Relaxed structures from a DFT study of Mn on Rh's site at the intrinsic stacking fault on (111) in Rh (Fm-3m)

They can include metastable forms and reference structures, such as a clean host or a free molecule. Learned potentials proposed many of the starting structures, and made any amorphous part.

A guest at one site (MnRh131, net moment 2.3 μB), relaxed in r2SCAN:
132
Lattice="8.0634 -4.6554 0 0 9.3109 0 0 0 24.1441" pbc="T T T"
Rh 6.72 -2.325 -0.001
Rh 0.005 0.003 0.003
Rh 2.688 0.003 -0.001
Rh 5.371 0.003 0.003
Rh 8.061 -0.002 -0.001
Rh 1.346 2.326 -0.001
Rh 4.03 2.326 -0.001
Rh 6.719 2.33 -0.001
Rh 2.688 4.65 0.003
Rh 5.378 4.654 -0.001
Rh 1.346 6.982 -0.001
Rh 4.029 6.982 -0.001
Rh 5.376 -3.104 2.192
Rh 1.348 -0.769 2.192
Rh 4.028 -0.769 2.192
Rh 6.72 -0.776 2.192
Rh 0.008 1.552 2.192
Mn 2.688 1.552 2.193
Rh 5.368 1.552 2.192
Rh 1.348 3.873 2.192
Rh 4.028 3.873 2.192
Rh 6.719 3.879 2.192
Rh 0 6.207 2.192
Rh 2.688 6.207 2.192
Rh 5.378 -1.55 4.386
Rh 2.688 -1.547 4.382
Rh 1.346 0.777 4.387
Rh 4.03 0.777 4.387
Rh 6.72 0.773 4.386
Rh 0.005 3.101 4.382
Rh 2.688 3.101 4.387
Rh 5.371 3.101 4.382
Rh 8.061 3.105 4.386
Rh 1.347 5.433 4.386
Rh 4.029 5.433 4.386
Rh 6.72 5.428 4.386
Rh 4.033 -2.324 6.583
Rh 6.722 -2.331 6.583
Rh 2.688 0.001 6.584
Rh 5.38 -0.002 6.592
Rh 1.345 2.327 6.584
Rh 4.031 2.327 6.584
Rh 6.717 2.325 6.583
Rh 0.004 4.655 6.583
Rh 2.688 4.66 6.592
Rh 5.372 4.655 6.583
Rh 8.06 4.653 6.592
Rh 1.343 6.987 6.583
Rh 5.376 -3.104 8.776
Rh 1.345 -0.777 8.778
Rh 4.031 -0.777 8.778
Rh 6.718 -0.775 8.773
Rh 0 1.553 8.778
Rh 2.688 1.552 8.772
Rh 5.376 1.553 8.778
Rh 1.343 3.879 8.778
Rh 4.033 3.879 8.778
Rh 6.721 3.88 8.773
Rh 0 6.207 8.776
Rh 2.688 6.206 8.773
Rh 6.72 -3.879 10.966
Rh 2.688 -1.552 10.964
Rh 5.375 -1.552 10.966
Rh 1.344 0.776 10.965
Rh 4.031 0.776 10.965
Rh 6.719 0.776 10.966
Rh 0 3.104 10.964
Rh 2.688 3.103 10.965
Rh 5.376 3.104 10.964
Rh 1.344 5.431 10.966
Rh 4.032 5.431 10.966
Rh 0 7.759 10.966
Rh 5.376 -3.104 13.174
Rh 1.344 -0.776 13.176
Rh 4.032 -0.776 13.176
Rh 6.719 -0.776 13.176
Rh 0 1.552 13.176
Rh 2.688 1.552 13.174
Rh 5.376 1.552 13.176
Rh 1.344 3.88 13.176
Rh 4.032 3.88 13.176
Rh 6.72 3.88 13.176
Rh 0 6.207 13.174
Rh 2.688 6.207 13.176
Rh 6.719 -3.88 15.366
Rh 2.688 -1.552 15.365
Rh 5.376 -1.552 15.366
Rh 1.344 0.776 15.363
Rh 4.031 0.776 15.363
Rh 6.72 0.776 15.366
Rh 0 3.104 15.365
Rh 2.688 3.103 15.363
Rh 5.376 3.104 15.365
Rh 1.344 5.432 15.366
Rh 4.032 5.432 15.366
Rh 0 7.759 15.366
Rh 4.032 -2.328 17.557
Rh 6.72 -2.328 17.557
Rh 0 0 17.558
Rh 2.688 0 17.557
Rh 5.376 0 17.558
Rh 1.344 2.328 17.557
Rh 4.032 2.328 17.557
Rh 6.719 2.328 17.557
Rh 0 4.655 17.557
Rh 2.688 4.656 17.558
Rh 5.376 4.655 17.557
Rh 1.344 6.983 17.557
Rh 5.376 -3.104 19.753
Rh 1.343 -0.776 19.752
Rh 4.032 -0.776 19.752
Rh 6.721 -0.777 19.758
Rh 0 1.551 19.752
Rh 2.688 1.552 19.757
Rh 5.376 1.551 19.752
Rh 1.344 3.88 19.752
Rh 4.031 3.88 19.752
Rh 6.718 3.879 19.758
Rh 0 6.207 19.753
Rh 2.688 6.209 19.758
Rh 6.722 -3.877 21.95
Rh 5.372 -1.551 21.95
Rh 8.059 -1.549 21.94
Rh 1.345 0.777 21.949
Rh 4.03 0.777 21.949
Rh 6.717 0.779 21.95
Rh 2.688 3.102 21.949
Rh 5.38 3.106 21.94
Rh 1.343 5.427 21.95
Rh 4.033 5.427 21.95
Rh 0.004 7.76 21.95
Rh 2.688 7.754 21.94

A guest at one site (MnRh131, net moment 2.2 μB), relaxed in r2SCAN:
132
Lattice="8.0634 -4.6554 0 0 9.3109 0 0 0 24.1441" pbc="T T T"
Rh 4.032 -2.327 -0.001
Rh 6.719 -2.328 -0.002
Rh 5.375 0 -0.001
Rh 4.032 2.328 -0.002
Rh 6.719 2.328 -0.001
Rh 0 4.655 -0.001
Rh 2.687 4.655 -0.001
Rh 5.376 4.655 -0.001
Rh 1.344 6.983 -0.002
Rh 5.375 -3.103 2.192
Rh 1.344 -0.776 2.192
Rh 4.033 -0.777 2.194
Rh 6.719 -0.776 2.192
Rh 0 1.552 2.192
Rh 2.688 1.552 2.192
Rh 5.376 1.552 2.192
Rh 1.344 3.881 2.194
Rh 4.032 3.88 2.192
Rh 6.718 3.879 2.194
Rh 0 6.207 2.192
Rh 2.688 6.207 2.192
Rh 6.72 -3.881 4.385
Rh 2.688 -1.551 4.385
Rh 5.377 -1.553 4.39
Rh 1.344 0.776 4.392
Rh 4.031 0.775 4.385
Rh 6.72 0.776 4.387
Rh 0.001 3.104 4.385
Rh 2.687 3.104 4.385
Rh 5.374 3.103 4.39
Rh 1.344 5.433 4.39
Rh 4.032 5.431 4.387
Rh -0.001 7.76 4.385
Rh 6.713 -2.324 6.574
Rh 0.001 0.001 6.587
Rh 2.687 0.001 6.587
Rh 5.374 0.002 6.586
Rh 8.063 -0.002 6.586
Rh 1.344 2.327 6.587
Rh 4.039 2.332 6.574
Rh 6.722 2.328 6.586
Rh 2.689 4.653 6.586
Rh 5.377 4.657 6.586
Rh 1.344 6.975 6.574
Rh 4.029 6.984 6.586
Rh 5.378 -3.102 8.778
Rh 1.344 -0.773 8.78
Rh 4.026 -0.772 8.78
Rh 6.719 -0.779 8.778
Rh 0.003 1.55 8.78
Rh 2.685 1.55 8.78
Rh 5.373 1.553 8.778
Rh 1.344 3.873 8.78
Rh 4.032 3.877 8.778
Rh 6.726 3.883 8.78
Rh 0.002 6.208 8.778
Rh 2.685 6.208 8.778
Rh 5.376 -1.552 10.967
Rh 2.689 -1.546 10.966
Mn 1.344 0.776 10.981
Rh 4.027 0.772 10.966
Rh 6.72 0.776 10.967
Rh 0.006 3.102 10.966
Rh 2.682 3.102 10.966
Rh 5.375 3.104 10.967
Rh 8.062 3.11 10.966
Rh 1.344 5.431 10.967
Rh 4.032 5.431 10.967
Rh 6.724 5.427 10.966
Rh 5.378 -3.104 13.174
Rh 8.06 -3.102 13.168
Rh 4.031 -0.775 13.173
Rh 6.721 -0.778 13.174
Rh 2.691 1.554 13.168
Rh 5.374 1.552 13.174
Rh 1.344 3.878 13.173
Rh 4.031 3.878 13.174
Rh 6.721 3.88 13.173
Rh 0.001 6.209 13.174
Rh 2.687 6.209 13.174
Rh 1.344 8.531 13.168
Rh 2.689 -1.551 15.366
Rh 5.376 -1.552 15.364
Rh 1.344 0.776 15.351
Rh 4.032 0.774 15.366
Rh 6.72 0.776 15.364
Rh 0.001 3.104 15.366
Rh 2.687 3.104 15.366
Rh 5.375 3.103 15.364
Rh 8.062 3.104 15.366
Rh 1.344 5.432 15.364
Rh 4.032 5.431 15.364
Rh 6.72 5.43 15.366
Rh 4.032 -2.327 17.556
Rh 6.719 -2.328 17.558
Rh 0.002 0.001 17.555
Rh 2.686 0.001 17.555
Rh 5.375 0 17.556
Rh 1.344 2.326 17.555
Rh 4.032 2.328 17.558
Rh 6.72 2.328 17.556
Rh 0 4.655 17.556
Rh 2.687 4.655 17.556
Rh 5.376 4.655 17.556
Rh 1.344 6.983 17.558
Rh 5.375 -3.103 19.753
Rh 1.344 -0.776 19.754
Rh 4.032 -0.776 19.753
Rh 6.719 -0.776 19.753
Rh 0 1.552 19.754
Rh 2.688 1.552 19.754
Rh 5.376 1.552 19.753
Rh 1.344 3.879 19.753
Rh 4.032 3.88 19.753
Rh 6.72 3.88 19.753
Rh 0 6.207 19.753
Rh 2.688 6.207 19.753
Rh 6.719 -3.88 21.948
Rh 2.688 -1.552 21.948
Rh 5.375 -1.551 21.948
Rh 1.344 0.776 21.948
Rh 4.032 0.776 21.948
Rh 6.72 0.776 21.948
Rh 0 3.104 21.948
Rh 2.688 3.104 21.948
Rh 5.376 3.104 21.948
Rh 1.344 5.431 21.948
Rh 4.032 5.431 21.948
Rh 0 7.759 21.948
Rh 0.001 0 24.142
Rh 2.687 0 24.142
Rh 1.344 2.327 24.142

A guest at one site (MnRh131, net moment 1.8 μB), relaxed in r2SCAN:
132
Lattice="8.0634 -4.6554 0 0 9.3109 0 0 0 24.1441" pbc="T T T"
Rh 4.031 -2.328 -0.002
Rh 6.72 -2.327 -0.002
Rh 2.688 0 -0.002
Rh 5.377 -0.001 -0.001
Rh 1.344 2.328 -0.002
Rh 4.031 2.328 -0.002
Rh 6.719 2.328 -0.002
Rh 0 4.655 -0.002
Rh 2.688 4.656 -0.001
Rh 5.376 4.655 -0.002
Rh 8.063 4.655 -0.001
Rh 1.344 6.983 -0.002
Rh 5.376 -3.104 2.192
Rh 1.343 -0.776 2.19
Rh 4.033 -0.776 2.19
Rh 6.722 -0.777 2.196
Rh 0 1.551 2.19
Rh 2.688 1.552 2.195
Rh 5.376 1.551 2.19
Rh 1.344 3.88 2.19
Rh 4.031 3.88 2.19
Rh 6.717 3.878 2.196
Rh 0 6.207 2.192
Rh 2.688 6.21 2.196
Rh 6.722 -3.877 4.389
Rh 5.372 -1.551 4.389
Rh 8.059 -1.55 4.379
Rh 1.345 0.777 4.387
Rh 4.03 0.777 4.387
Rh 6.717 0.778 4.389
Rh 2.688 3.102 4.387
Rh 5.38 3.106 4.379
Rh 1.343 5.428 4.389
Rh 4.033 5.428 4.389
Rh 0.003 7.76 4.389
Rh 2.688 7.754 4.379
Rh 6.719 -2.325 6.586
Rh 0.005 0.003 6.589
Rh 2.688 0 6.584
Rh 5.371 0.003 6.589
Rh 8.061 -0.001 6.586
Rh 1.344 2.328 6.584
Rh 4.031 2.328 6.584
Rh 6.72 2.33 6.586
Rh 2.688 4.65 6.589
Rh 5.378 4.654 6.586
Rh 1.346 6.982 6.586
Rh 4.03 6.982 6.586
Rh 5.376 -3.104 8.777
Rh 1.349 -0.768 8.777
Rh 4.026 -0.768 8.777
Rh 6.72 -0.776 8.778
Rh 0.01 1.552 8.777
Mn 2.688 1.552 8.781
Rh 5.366 1.552 8.777
Rh 1.348 3.871 8.777
Rh 4.028 3.871 8.777
Rh 6.719 3.879 8.778
Rh 0 6.207 8.777
Rh 2.688 6.208 8.778
Rh 6.721 -3.881 10.965
Rh 5.376 -1.55 10.965
Rh 2.688 -1.55 10.963
Rh 1.346 0.777 10.963
Rh 4.029 0.777 10.963
Rh 6.718 0.775 10.965
Rh 0.002 3.103 10.963
Rh 2.688 3.101 10.963
Rh 5.374 3.103 10.963
Rh 1.345 5.431 10.965
Rh 4.03 5.431 10.965
Rh 0 7.761 10.965
Rh 5.376 -3.104 13.175
Rh 8.062 -3.103 13.176
Rh 4.031 -0.778 13.176
Rh 6.719 -0.775 13.175
Rh 2.688 1.552 13.165
Rh 5.377 1.553 13.176
Rh 1.342 3.88 13.176
Rh 4.033 3.88 13.176
Rh 6.72 3.88 13.175
Rh 0 6.207 13.175
Rh 2.688 6.206 13.175
Rh 1.344 8.533 13.176
Rh 6.719 -3.879 15.364
Rh 2.688 -1.552 15.367
Rh 5.375 -1.552 15.364
Rh 1.344 0.776 15.363
Rh 4.031 0.776 15.363
Rh 6.72 0.777 15.364
Rh 0 3.104 15.367
Rh 2.688 3.103 15.363
Rh 5.376 3.104 15.367
Rh 1.343 5.431 15.364
Rh 4.032 5.431 15.364
Rh 0.001 7.759 15.364
Rh 4.032 -2.327 17.557
Rh 6.72 -2.328 17.557
Rh 0 0 17.556
Rh 2.688 0.001 17.557
Rh 5.375 0 17.556
Rh 1.344 2.327 17.557
Rh 4.031 2.327 17.557
Rh 6.719 2.327 17.557
Rh 0.001 4.655 17.557
Rh 2.688 4.655 17.556
Rh 5.375 4.655 17.557
Rh 1.344 6.984 17.557
Rh 5.376 -3.104 19.754
Rh 1.344 -0.776 19.754
Rh 4.032 -0.776 19.754
Rh 6.719 -0.776 19.754
Rh 0 1.552 19.754
Rh 2.688 1.552 19.754
Rh 5.376 1.552 19.754
Rh 1.343 3.88 19.754
Rh 4.032 3.88 19.754
Rh 6.72 3.88 19.754
Rh 0 6.207 19.754
Rh 2.688 6.207 19.754
Rh 6.72 -3.88 21.949
Rh 2.688 -1.552 21.949
Rh 5.375 -1.552 21.949
Rh 1.344 0.776 21.947
Rh 4.031 0.776 21.947
Rh 6.719 0.776 21.949
Rh 0 3.104 21.949
Rh 2.688 3.103 21.947
Rh 5.376 3.104 21.949
Rh 1.344 5.431 21.949
Rh 4.032 5.431 21.949
Rh 0 7.759 21.949

A guest at one site (MnRh131, net moment 1.4 μB), relaxed in r2SCAN:
132
Lattice="8.0634 -4.6554 0 0 9.3109 0 0 0 24.1441" pbc="T T T"
Rh 4.033 -2.329 0.002
Rh 0 0 0.001
Rh 5.376 0 -0.002
Rh 4.03 2.327 0.002
Rh 0 4.657 0.002
Rh 2.688 4.655 -0.002
Rh 5.371 -3.101 2.184
Rh 1.343 -0.775 2.192
Rh 4.029 -0.773 2.194
Rh 6.718 -0.78 2.194
Rh 0 1.55 2.192
Rh 2.692 1.554 2.184
Rh 5.379 1.553 2.194
Rh 1.345 3.876 2.194
Rh 4.034 3.882 2.194
Rh 6.721 3.88 2.192
Rh 0 6.202 2.184
Rh 2.684 6.208 2.194
Rh 6.722 -3.881 4.387
Rh 5.373 -1.553 4.388
Rh 2.684 -1.549 4.391
Rh 1.342 0.775 4.387
Rh 4.031 0.779 4.388
Rh 6.722 0.775 4.388
Rh 0 3.099 4.391
Rh 2.69 3.102 4.388
Rh 5.38 3.106 4.391
Rh 1.341 5.43 4.388
Rh 4.032 5.434 4.388
Rh 0 7.761 4.387
Rh 4.031 -2.327 6.584
Rh 6.723 -2.334 6.584
Mn 0 0 6.582
Rh 2.68 0 6.584
Rh 5.376 0 6.584
Rh 1.34 2.321 6.584
Rh 4.032 2.328 6.584
Rh 6.723 2.334 6.584
Rh 0 4.655 6.584
Rh 2.688 4.655 6.584
Rh 5.383 4.656 6.584
Rh 1.34 6.989 6.584
Rh 5.379 -3.106 8.771
Rh 1.339 -0.773 8.774
Rh 4.031 -0.779 8.775
Rh 6.723 -0.775 8.775
Rh 0 1.546 8.774
Rh 2.684 1.55 8.771
Rh 5.374 1.554 8.775
Rh 1.341 3.88 8.775
Rh 4.033 3.877 8.775
Rh 6.724 3.882 8.774
Rh 0 6.211 8.771
Rh 2.69 6.209 8.775
Rh 6.719 -3.879 10.966
Rh 2.69 -1.553 10.974
Rh 5.378 -1.552 10.963
Rh 1.344 0.776 10.966
Rh 4.03 0.774 10.963
Rh 6.719 0.778 10.963
Rh 0 3.106 10.974
Rh 2.686 3.103 10.963
Rh 5.374 3.102 10.974
Rh 1.345 5.433 10.963
Rh 4.033 5.43 10.963
Rh 0 7.759 10.966
Rh 5.374 -3.103 13.177
Rh 1.344 -0.776 13.176
Rh 4.031 -0.776 13.175
Rh 6.72 -0.776 13.175
Rh 0 1.552 13.176
Rh 2.689 1.553 13.177
Rh 5.376 1.552 13.175
Rh 1.344 3.879 13.175
Rh 4.032 3.88 13.175
Rh 6.719 3.879 13.176
Rh 0 6.205 13.177
Rh 2.687 6.208 13.175
Rh 6.72 -3.88 15.365
Rh 2.688 -1.552 15.366
Rh 5.376 -1.552 15.365
Rh 1.344 0.776 15.365
Rh 4.031 0.775 15.365
Rh 6.719 0.776 15.365
Rh 0 3.104 15.366
Rh 2.687 3.104 15.365
Rh 5.375 3.103 15.366
Rh 1.344 5.432 15.365
Rh 4.032 5.431 15.365
Rh 0 7.759 15.365
Rh 4.032 -2.328 17.558
Rh 6.719 -2.328 17.557
Rh 0 0 17.556
Rh 2.688 0 17.557
Rh 5.376 0 17.557
Rh 1.344 2.327 17.557
Rh 4.032 2.328 17.558
Rh 6.72 2.328 17.557
Rh 0 4.655 17.558
Rh 2.688 4.655 17.557
Rh 5.376 4.656 17.557
Rh 1.344 6.983 17.557
Rh 5.376 -3.104 19.755
Rh 1.344 -0.776 19.753
Rh 4.032 -0.776 19.755
Rh 6.72 -0.776 19.755
Rh 0 1.552 19.753
Rh 2.688 1.552 19.755
Rh 5.376 1.552 19.755
Rh 1.344 3.88 19.755
Rh 4.032 3.879 19.755
Rh 6.72 3.88 19.753
Rh 0 6.207 19.755
Rh 2.688 6.207 19.755
Rh 6.72 -3.88 21.948
Rh 2.688 -1.552 21.949
Rh 5.375 -1.552 21.948
Rh 1.343 0.776 21.948
Rh 4.032 0.776 21.948
Rh 6.72 0.776 21.948
Rh 0 3.104 21.949
Rh 2.688 3.104 21.948
Rh 5.375 3.103 21.949
Rh 1.344 5.431 21.948
Rh 4.032 5.432 21.948
Rh 0 7.76 21.948
Rh 6.72 -2.327 24.14
Rh 2.688 -0.001 24.14
Rh 1.343 2.328 24.14
Rh 6.719 2.328 24.14
Rh 5.376 4.655 24.14
Rh 1.344 6.983 24.14

A guest at one site (MnRh131, net moment 2.2 μB), relaxed in r2SCAN:
132
Lattice="8.0634 -4.6554 0 0 9.3109 0 0 0 24.1441" pbc="T T T"
Rh 4.032 -2.328 -0.002
Rh 6.723 -2.334 -0.002
Mn 0 0 -0.002
Rh 2.68 0 -0.002
Rh 5.376 0 -0.002
Rh 1.34 2.321 -0.002
Rh 4.032 2.328 -0.002
Rh 6.723 2.334 -0.002
Rh 0 4.655 -0.002
Rh 2.688 4.655 -0.002
Rh 5.383 4.655 -0.002
Rh 1.34 6.99 -0.002
Rh 5.38 -3.106 2.188
Rh 1.341 -0.774 2.192
Rh 4.031 -0.779 2.191
Rh 6.722 -0.775 2.191
Rh 0 1.549 2.192
Rh 2.683 1.549 2.188
Rh 5.373 1.554 2.191
Rh 1.341 3.88 2.191
Rh 4.032 3.877 2.191
Rh 6.722 3.881 2.192
Rh 0 6.212 2.188
Rh 2.69 6.209 2.191
Rh 6.721 -3.88 4.387
Rh 2.693 -1.555 4.395
Rh 5.38 -1.553 4.385
Rh 1.343 0.775 4.387
Rh 4.029 0.773 4.385
Rh 6.718 0.78 4.385
Rh 0 3.11 4.395
Rh 2.684 3.103 4.385
Rh 5.37 3.101 4.395
Rh 1.345 5.435 4.385
Rh 4.035 5.428 4.385
Rh 0 7.76 4.387
Rh 4.03 -2.327 6.581
Rh 6.719 -2.328 6.587
Rh 0 0 6.581
Rh 2.688 0.001 6.587
Rh 5.376 0 6.584
Rh 1.344 2.327 6.587
Rh 4.034 2.329 6.581
Rh 6.72 2.327 6.587
Rh 0 4.653 6.581
Rh 2.688 4.655 6.584
Rh 5.376 4.656 6.587
Rh 1.343 6.983 6.587
Rh 5.374 -3.103 8.775
Rh 1.343 -0.776 8.776
Rh 4.032 -0.776 8.776
Rh 6.72 -0.776 8.776
Rh 0 1.551 8.776
Rh 2.689 1.553 8.775
Rh 5.376 1.552 8.776
Rh 1.344 3.88 8.776
Rh 4.032 3.879 8.776
Rh 6.72 3.88 8.776
Rh 0 6.206 8.775
Rh 2.688 6.207 8.776
Rh 6.72 -3.88 10.966
Rh 2.687 -1.552 10.965
Rh 5.376 -1.552 10.965
Rh 1.344 0.776 10.966
Rh 4.032 0.776 10.965
Rh 6.72 0.776 10.965
Rh 0 3.103 10.965
Rh 2.688 3.103 10.965
Rh 5.376 3.104 10.965
Rh 1.344 5.431 10.965
Rh 4.032 5.431 10.965
Rh 0 7.759 10.966
Rh 5.376 -3.104 13.176
Rh 1.344 -0.776 13.175
Rh 4.032 -0.776 13.176
Rh 6.72 -0.776 13.176
Rh 0 1.551 13.175
Rh 2.687 1.552 13.176
Rh 5.376 1.552 13.176
Rh 1.344 3.879 13.176
Rh 4.032 3.879 13.176
Rh 6.72 3.88 13.175
Rh 0 6.208 13.176
Rh 2.688 6.207 13.176
Rh 6.72 -3.88 15.365
Rh 2.689 -1.553 15.366
Rh 5.376 -1.552 15.365
Rh 1.343 0.776 15.365
Rh 4.032 0.776 15.365
Rh 6.72 0.776 15.365
Rh 0 3.105 15.366
Rh 2.688 3.104 15.365
Rh 5.374 3.103 15.366
Rh 1.344 5.431 15.365
Rh 4.032 5.431 15.365
Rh 0 7.76 15.365
Rh 4.034 -2.329 17.56
Rh 6.72 -2.327 17.554
Rh 0 0 17.56
Rh 2.688 -0.001 17.554
Rh 5.376 0 17.556
Rh 1.343 2.328 17.554
Rh 4.03 2.327 17.56
Rh 6.719 2.328 17.554
Rh 0 4.658 17.56
Rh 2.688 4.655 17.556
Rh 5.376 4.655 17.554
Rh 1.344 6.983 17.554
Rh 5.37 -3.101 19.746
Rh 2.693 1.555 19.746
Rh 0 6.201 19.746
Rh 1.343 -0.775 19.754
Rh 4.029 -0.773 19.756
Rh 6.718 -0.78 19.756
Rh 0 1.551 19.754
Rh 5.38 1.553 19.756
Rh 1.345 3.876 19.756
Rh 4.035 3.882 19.756
Rh 6.721 3.88 19.754
Rh 2.684 6.208 19.756
Rh 6.722 -3.881 21.949
Rh 5.373 -1.554 21.95
Rh 1.341 0.774 21.949
Rh 4.031 0.779 21.95
Rh 6.722 0.775 21.95
Rh 2.69 3.102 21.95
Rh 1.341 5.43 21.95
Rh 4.032 5.434 21.95
Rh 0 7.762 21.949
Rh 2.683 -1.549 21.953
Rh 0 3.098 21.953
Rh 5.38 3.106 21.953
